Relaxed point defects in Sr2KY2AsGe2O12 (P21/m)

Each is one defect in a periodic cell, named by the atoms that it adds and removes. Nearby atoms may have rearranged, and its site needn't be the most stable one. Unless it was free, the lattice is the bulk crystal's, which may come from another functional.

Ga in place of one Ge atom (As4GaGe7K4O48Sr8Y8, charge -1), loosely relaxed in r2SCAN:
80
Lattice="-4.9499 0 -9.1324 9.8192 -7.0553 0.0434 -9.8192 -7.0553 -0.0434" pbc="T T T"
K -2.788 -12.344 -9.083
K -2.738 -5.29 -9.078
Ge -8.366 -5.29 -8.776
Ge 1.468 -5.291 -8.756
O -10.072 -5.291 -8.292
O -0.218 -5.29 -8.208
O -7.5 -11.033 -7.934
O -7.55 -6.616 -7.908
O 2.318 -6.605 -7.889
O -7.551 -3.963 -7.909
O -11.46 -8.814 -7.752
O -1.638 -8.819 -7.707
O -12.777 -6.646 -6.676
O -2.959 -10.989 -6.636
O -2.926 -6.643 -6.586
O -2.929 -3.936 -6.588
Sr -0.015 -10.573 -6.451
Sr -9.836 -7.06 -6.493
Sr 0.017 -7.099 -6.475
Sr 0.018 -3.48 -6.477
Y -3.549 -8.811 -6.367
Y -3.549 -1.768 -6.365
Y -6.523 -5.288 -6.278
Y 3.409 -5.289 -6.349
O -5.537 -10.181 -6.089
O -5.526 -7.473 -6.133
O -5.527 -3.105 -6.134
O 4.282 -7.453 -6.042
As -2.87 -12.344 -5.637
O -8.274 -8.811 -5.638
O 1.544 -8.822 -5.592
As -2.76 -5.289 -5.607
Ge -6.525 -8.812 -5.496
O -8.456 -5.289 -5.493
Ge 3.293 -8.823 -5.45
O 1.506 -5.29 -5.41
O -1.142 -5.287 -5.052
O -1.295 -12.341 -4.981
O -1.29 -8.83 -4.99
O -1.29 -1.751 -4.991
O -3.905 -12.343 -4.318
O -3.758 -8.73 -4.134
O -3.547 -5.29 -4.111
O -3.758 -1.854 -4.132
O -6.407 -8.815 -3.707
O 3.412 -8.821 -3.662
O -6.398 -5.291 -3.742
Ga -8.223 -5.291 -3.636
Ge 1.584 -5.29 -3.614
As -2.154 -8.826 -3.539
As -2.154 -1.754 -3.54
O 3.316 -5.29 -3.392
O -9.287 -6.697 -2.972
O 0.587 -6.655 -3.035
O 0.586 -3.925 -3.036
O 0.534 -10.943 -2.921
Y -8.33 -8.767 -2.764
Y -1.39 -5.289 -2.788
Y -1.291 -12.345 -2.741
Sr -4.908 -10.613 -2.689
Y 1.491 -8.871 -2.718
Sr -4.963 -6.984 -2.674
Sr -4.964 -3.596 -2.672
O -2.146 -10.22 -2.603
O 7.67 -7.413 -2.563
Sr 4.912 -7.022 -2.648
O -1.931 -7.505 -2.522
O -1.928 -3.073 -2.521
O -3.248 -5.29 -1.413
O 6.541 -5.29 -1.386
O -7.155 -7.455 -1.268
O 2.666 -10.179 -1.222
O 2.514 -7.548 -1.16
O 2.514 -3.03 -1.161
O -4.696 -8.851 -0.927
O 5.124 -8.781 -0.883
Ge -6.38 -8.799 -0.384
Ge 3.441 -8.833 -0.34
K -2.189 -8.81 -0.076
K -2.187 -1.771 -0.077

Ga in place of one Ge atom (As4GaGe7K4O48Sr8Y8, charge +1), loosely relaxed in r2SCAN:
80
Lattice="-4.9499 0 -9.1324 9.8192 -7.0553 0.0434 -9.8192 -7.0553 -0.0434" pbc="T T T"
Ge -8.381 -5.292 -8.768
Ge 1.345 -5.3 -8.746
K -2.665 -12.327 -8.584
O -10.001 -5.296 -8.052
O -0.302 -5.304 -8.109
O -7.623 -11.027 -7.944
O -11.432 -8.456 -7.885
O -7.521 -6.601 -7.902
O 2.208 -6.615 -7.895
O -7.532 -3.977 -7.9
O -1.63 -9.186 -7.849
O -2.744 -3.894 -6.755
Y -3.612 -8.85 -6.675
O -2.739 -6.695 -6.736
Y -3.612 -1.732 -6.694
Y 3.409 -5.288 -6.505
O -2.805 -10.96 -6.377
Sr 0.016 -7.076 -6.39
Sr -9.819 -7.044 -6.375
O -12.632 -6.668 -6.431
Y -6.332 -5.288 -6.427
Sr 0.003 -3.489 -6.435
Sr -0.001 -10.585 -6.347
O -5.525 -10.186 -6.285
O -5.481 -7.49 -6.2
O 4.297 -7.444 -6.231
O -5.482 -3.087 -6.218
As -2.835 -5.288 -5.793
O -8.226 -8.81 -5.71
O 1.595 -8.827 -5.654
Ge -6.477 -8.837 -5.581
Ge 3.347 -8.799 -5.539
As -2.876 -12.345 -5.419
O -8.095 -5.286 -5.162
O 1.688 -5.285 -5.244
O -1.384 -5.282 -4.88
O -4.171 -5.285 -4.763
O -1.335 -12.35 -4.667
O -0.698 -8.883 -4.506
O -3.503 -8.78 -4.468
O -3.499 -1.812 -4.483
O -0.696 -1.714 -4.513
O -4.231 -12.342 -4.436
O -6.999 -5.284 -4.111
O -6.415 -8.869 -3.782
O 3.414 -8.778 -3.741
As -2.075 -8.844 -3.539
Ge 1.629 -5.291 -3.455
As -2.075 -1.747 -3.548
Y -8.538 -8.732 -3.057
Y 1.29 -8.917 -3.015
O 0.566 -6.651 -2.98
O 0.567 -3.94 -2.958
Sr -4.787 -7.045 -2.949
Sr -4.785 -3.537 -2.938
Sr -4.861 -10.592 -2.726
Sr 4.966 -7.051 -2.705
Y -1.315 -5.292 -2.651
O 3.214 -5.296 -2.74
O -2.239 -10.209 -2.567
O -2.162 -7.433 -2.604
O -2.164 -3.152 -2.606
Y -1.231 -12.35 -2.469
O 0.552 -10.993 -2.466
O 7.58 -7.435 -2.536
O -9.265 -6.652 -2.525
Ga -7.932 -5.294 -2.412
O -6.744 -6.72 -1.483
O 3.068 -10.889 -1.447
O -3.317 -5.291 -1.423
O 6.429 -5.297 -1.372
O 4.925 -8.854 -1.096
O -4.903 -8.767 -1.142
O 1.948 -8.317 -1.011
O 1.924 -2.218 -0.994
Ge 3.328 -9.317 -0.506
Ge -6.496 -8.299 -0.543
K -2.346 -8.797 -0.117
K 2.291 -5.387 -0.148
K -2.336 -1.786 -0.122

Ga in place of one Ge atom (As4GaGe7K4O48Sr8Y8, atomic moments summing to 0.9 μB), loosely relaxed in r2SCAN:
80
Lattice="-4.9499 0 -9.1324 9.8192 -7.0553 0.0434 -9.8192 -7.0553 -0.0434" pbc="T T T"
K -2.783 -12.342 -9.064
K -2.744 -5.287 -9.094
Ge -8.384 -5.286 -8.787
Ge 1.462 -5.29 -8.767
O -10.078 -5.288 -8.272
O -0.223 -5.29 -8.225
O -7.503 -11.033 -7.948
O -7.561 -6.601 -7.898
O 2.312 -6.604 -7.901
O -7.562 -3.971 -7.899
O -11.463 -8.8 -7.763
O -1.647 -8.831 -7.719
O -12.74 -6.648 -6.66
O -2.926 -10.984 -6.621
O -2.927 -6.644 -6.598
O -2.93 -3.934 -6.599
Sr -9.867 -7.071 -6.479
Sr 0.017 -7.095 -6.478
Sr 0.017 -3.482 -6.481
Sr -0.04 -10.562 -6.438
Y -3.553 -8.81 -6.371
Y 3.416 -5.287 -6.366
Y -3.551 -1.767 -6.374
Y -6.482 -5.286 -6.279
O -5.534 -10.171 -6.118
O -5.533 -7.461 -6.128
O 4.287 -7.458 -6.073
O -5.533 -3.114 -6.131
As -2.864 -12.342 -5.624
O -8.279 -8.804 -5.632
O 1.542 -8.826 -5.581
As -2.76 -5.289 -5.621
Ge -6.526 -8.813 -5.507
Ge 3.295 -8.817 -5.464
O -8.443 -5.294 -5.499
O 1.515 -5.287 -5.421
O -1.143 -5.287 -5.061
O -1.28 -8.819 -4.984
O -1.281 -1.762 -4.985
O -1.293 -12.339 -4.943
O -3.927 -12.342 -4.33
O -3.754 -8.755 -4.137
O -3.559 -5.29 -4.13
O -3.755 -1.83 -4.14
O -6.394 -5.288 -3.78
O -6.402 -8.825 -3.719
O 3.422 -8.806 -3.676
Ga -8.211 -5.298 -3.643
Ge 1.584 -5.287 -3.626
As -2.152 -8.821 -3.538
As -2.153 -1.76 -3.54
O 3.31 -5.289 -3.378
O 0.579 -6.65 -3.052
O -9.264 -6.692 -2.965
O 0.579 -3.926 -3.05
O 0.566 -10.944 -2.927
Y -8.329 -8.804 -2.8
Y 1.493 -8.823 -2.764
Y -1.393 -5.289 -2.803
Y -1.31 -12.348 -2.713
Sr -4.915 -10.613 -2.695
Sr -4.946 -6.994 -2.71
Sr 4.907 -7.019 -2.656
Sr -4.946 -3.586 -2.709
O -2.113 -10.214 -2.597
O 7.698 -7.42 -2.558
O -1.953 -7.495 -2.524
O -1.953 -3.084 -2.524
O -3.269 -5.29 -1.416
O 6.539 -5.29 -1.398
O 2.66 -10.181 -1.262
O -7.154 -7.444 -1.302
O 2.512 -7.553 -1.178
O 2.512 -3.019 -1.174
O -4.708 -8.82 -0.938
O 5.105 -8.813 -0.895
Ge -6.392 -8.788 -0.392
Ge 3.421 -8.838 -0.348
K -2.189 -8.801 -0.074
K -2.188 -1.776 -0.078
